Relaxed surfaces of TaNbC2 (Fd-3m)

Miller indices refer to the conventional cell with roughly a = 8.9 Å. A slab's termination, or an adsorbate's site, needn't be the most stable one. Unless it was free, the lattice is the bulk crystal's, which may come from another functional.

A (100) slab (24 C, 12 Nb and 12 Ta atoms), relaxed in r2SCAN:
48
Lattice="6.3252 0 0 0 6.3252 0 0 0 26.1083" pbc="T T F"
C 0.018 0 7.405
C 3.144 0 7.405
C 0.019 3.163 7.435
C 3.144 3.163 7.435
Ta 1.581 1.577 7.606
Nb 4.744 1.577 7.606
Ta 1.581 4.748 7.606
Nb 4.744 4.748 7.606
Nb 3.191 0 9.74
Nb 6.297 0 9.74
C 1.581 1.597 9.662
C 4.744 1.602 9.692
Ta 3.184 3.163 9.742
Ta 6.304 3.163 9.742
C 1.581 4.728 9.662
C 4.744 4.724 9.692
Nb 1.581 1.582 11.904
Ta 4.744 1.581 11.908
Nb 1.581 4.743 11.904
Ta 4.744 4.744 11.908
C 3.179 0 11.975
C 6.309 0 11.975
C 3.179 3.163 11.951
C 6.309 3.163 11.951
C 4.744 1.565 14.133
C 4.744 4.76 14.133
Ta 0 0 14.201
Ta 3.163 0 14.201
C 1.581 1.565 14.158
Nb 0 3.163 14.205
Nb 3.162 3.163 14.205
C 1.581 4.76 14.158
C 0.02 0 16.416
C 3.142 0 16.416
Ta 1.581 1.56 16.367
Nb 4.744 1.553 16.369
C 0.016 3.163 16.446
C 3.147 3.163 16.446
Ta 1.581 4.765 16.367
Nb 4.744 4.772 16.369
Nb 3.167 0 18.502
Nb 6.321 0 18.502
Ta 3.166 3.163 18.502
Ta 6.321 3.163 18.502
C 1.581 1.6 18.674
C 4.744 1.6 18.703
C 1.581 4.725 18.674
C 4.744 4.726 18.703
